Relaxed surfaces of ScPd5Te (P4/mmm)

Miller indices refer to the conventional cell with roughly a = 4.1 Å, c = 7.4 Å. A slab's termination, or an adsorbate's site, needn't be the most stable one. Unless it was free, the lattice is the bulk crystal's, which may come from another functional.

A (112) slab (20 Pd, 4 Sc and 4 Te atoms), relaxed in r2SCAN:
28
Lattice="5.7531 0 0 0 9.3557 0 0 0 21.7968" pbc="T T F"
Te 0 1.316 7.196
Pd 1.445 3.618 7.538
Pd 4.309 3.618 7.538
Sc 0 5.881 7.684
Pd 2.877 5.936 7.675
Pd 1.356 8.312 7.675
Pd 4.397 8.312 7.675
Pd 1.403 1.655 9.58
Pd 4.35 1.655 9.58
Te 2.877 8.809 9.701
Sc 2.877 4.084 9.809
Pd 0 4.094 9.874
Pd 1.44 6.541 9.942
Pd 4.314 6.541 9.942
Pd 2.877 2.235 11.923
Pd 1.437 9.144 11.854
Pd 4.316 9.144 11.854
Sc 0 2.245 11.988
Te 0 6.876 12.096
Pd 1.474 4.674 12.217
Pd 4.28 4.674 12.217
Pd 0 0.393 14.122
Sc 2.877 0.448 14.112
Pd 1.52 7.373 14.122
Pd 4.233 7.373 14.122
Pd 1.432 2.711 14.258
Pd 4.321 2.711 14.258
Te 2.877 5.014 14.601

A (112) slab with O added as an adsorbate (1 O, 40 Pd, 8 Sc and 8 Te atoms), relaxed in r2SCAN with the first 28 atoms held:
57
Lattice="5.7531 9.3557 0 -5.7531 9.3557 0 0 0 21.7968" pbc="T T F"
Te 0 1.316 5.946
Te 0 10.671 5.946
Pd -1.445 3.618 6.288
Pd 1.445 3.618 6.288
Pd -1.445 12.974 6.288
Pd 1.445 12.974 6.288
Pd -2.877 5.936 6.425
Sc 0 5.881 6.434
Pd 2.877 5.936 6.425
Pd -4.397 8.312 6.425
Pd -1.356 8.312 6.425
Pd 1.356 8.312 6.425
Pd 4.397 8.312 6.425
Sc 0 15.237 6.434
Pd -4.35 11.011 8.33
Pd -1.403 11.011 8.33
Pd 1.403 11.011 8.33
Pd 4.35 11.011 8.33
Te -2.877 8.809 8.451
Te 2.877 8.809 8.451
Pd 0 4.094 8.624
Sc -2.877 13.44 8.559
Pd 0 13.45 8.624
Sc 2.877 13.44 8.559
Pd -1.44 6.541 8.692
Pd 1.44 6.541 8.692
Pd -1.44 15.896 8.692
Pd 1.44 15.896 8.692
Pd -4.322 9.133 10.599
Pd -1.431 9.133 10.599
Pd 1.441 9.167 10.604
Pd 4.313 9.167 10.604
Sc -0.007 2.238 10.724
Pd -2.877 11.572 10.668
Sc 0.007 11.593 10.724
Pd 2.877 11.613 10.674
Pd -1.474 4.689 10.945
Te 0.012 6.871 10.861
Pd 1.474 14.044 10.945
Te -0.012 16.226 10.861
Pd 1.474 4.664 10.952
Pd -1.474 14.019 10.952
Pd 1.47 7.362 12.847
Pd 4.283 7.362 12.847
Pd 0.021 0.406 12.858
Pd -4.233 7.397 12.899
Pd -1.52 7.397 12.899
Sc -2.877 9.779 12.863
Pd -0.021 9.762 12.858
Pd 1.436 2.698 12.999
Pd -1.395 2.776 12.995
Pd -1.436 12.054 12.999
Pd 1.395 12.132 12.995
Sc 2.877 9.849 13.061
Te 2.877 4.926 13.326
Te -2.877 5.037 13.336
O 2.877 8.295 14.13

A (112) slab with O added as an adsorbate (1 O, 40 Pd, 8 Sc and 8 Te atoms), relaxed in r2SCAN with the first 28 atoms held:
57
Lattice="5.7531 9.3557 0 -5.7531 9.3557 0 0 0 21.7968" pbc="T T F"
Te 0 1.316 5.946
Te 0 10.671 5.946
Pd -1.445 3.618 6.288
Pd 1.445 3.618 6.288
Pd -1.445 12.974 6.288
Pd 1.445 12.974 6.288
Pd -2.877 5.936 6.425
Sc 0 5.881 6.434
Pd 2.877 5.936 6.425
Pd -4.397 8.312 6.425
Pd -1.356 8.312 6.425
Pd 1.356 8.312 6.425
Pd 4.397 8.312 6.425
Sc 0 15.237 6.434
Pd -4.35 11.011 8.33
Pd -1.403 11.011 8.33
Pd 1.403 11.011 8.33
Pd 4.35 11.011 8.33
Te -2.877 8.809 8.451
Te 2.877 8.809 8.451
Pd 0 4.094 8.624
Sc -2.877 13.44 8.559
Pd 0 13.45 8.624
Sc 2.877 13.44 8.559
Pd -1.44 6.541 8.692
Pd 1.44 6.541 8.692
Pd -1.44 15.896 8.692
Pd 1.44 15.896 8.692
Pd -1.457 9.148 10.616
Pd -4.333 9.169 10.593
Pd 1.42 9.157 10.604
Pd 4.29 9.2 10.628
Sc -0.01 2.251 10.717
Pd -2.877 11.601 10.676
Sc -0.023 11.614 10.737
Pd 2.845 11.611 10.664
Te -0.005 6.889 10.826
Te -0.001 16.262 10.841
Pd -1.474 4.676 10.965
Pd 1.459 4.677 10.963
Pd -1.489 14.068 10.957
Pd 1.463 14.076 11.002
Pd -1.526 7.294 12.829
Pd 4.138 7.315 12.815
Pd -0.07 0.332 12.9
Pd -4.289 7.272 12.942
Pd 1.438 7.367 12.904
Pd -0.018 9.753 12.878
Sc 2.841 9.767 12.873
Pd -1.458 2.674 12.977
Pd 1.372 2.748 12.974
Sc -2.85 9.815 13.027
Pd -1.415 12.132 13.003
Pd 1.417 12.056 13.015
Te -2.861 4.944 13.348
Te 2.826 5.004 13.362
O -4.213 9.072 14.11

A (112) slab with CO added as an adsorbate (1 C, 1 O, 40 Pd, 8 Sc and 8 Te atoms), relaxed in r2SCAN with the first 28 atoms held:
58
Lattice="5.7531 9.3557 0 -5.7531 9.3557 0 0 0 21.7968" pbc="T T F"
Te 0 1.316 5.946
Te 0 10.671 5.946
Pd -1.445 3.618 6.288
Pd 1.445 3.618 6.288
Pd -1.445 12.974 6.288
Pd 1.445 12.974 6.288
Pd -2.877 5.936 6.425
Sc 0 5.881 6.434
Pd 2.877 5.936 6.425
Pd -4.397 8.312 6.425
Pd -1.356 8.312 6.425
Pd 1.356 8.312 6.425
Pd 4.397 8.312 6.425
Sc 0 15.237 6.434
Pd -4.35 11.011 8.33
Pd -1.403 11.011 8.33
Pd 1.403 11.011 8.33
Pd 4.35 11.011 8.33
Te -2.877 8.809 8.451
Te 2.877 8.809 8.451
Pd 0 4.094 8.624
Sc -2.877 13.44 8.559
Pd 0 13.45 8.624
Sc 2.877 13.44 8.559
Pd -1.44 6.541 8.692
Pd 1.44 6.541 8.692
Pd -1.44 15.896 8.692
Pd 1.44 15.896 8.692
Pd -4.32 9.168 10.625
Pd -1.435 9.158 10.6
Pd 1.435 9.158 10.6
Pd 4.32 9.168 10.625
Sc 0 2.252 10.723
Pd -2.883 11.601 10.681
Sc 0 11.613 10.745
Pd 2.883 11.601 10.681
Te 0 6.878 10.842
Te 0 16.247 10.831
Pd -1.471 4.659 10.98
Pd 1.471 4.659 10.98
Pd -1.471 14.04 10.964
Pd 1.471 14.04 10.964
Pd -4.247 7.419 12.873
Pd -1.531 7.394 12.859
Pd 1.531 7.394 12.859
Pd 4.246 7.418 12.873
Sc -2.831 9.803 12.851
Pd 0 9.766 12.873
Sc 2.831 9.803 12.851
Pd 0 0.437 12.951
Pd -1.441 12.081 13.019
Pd 1.441 12.081 13.019
Pd -1.411 2.755 13.09
Pd 1.41 2.755 13.09
Te -2.898 5.04 13.348
Te 2.898 5.04 13.348
C -0.002 1.947 14.413
O -0.001 1.892 15.585
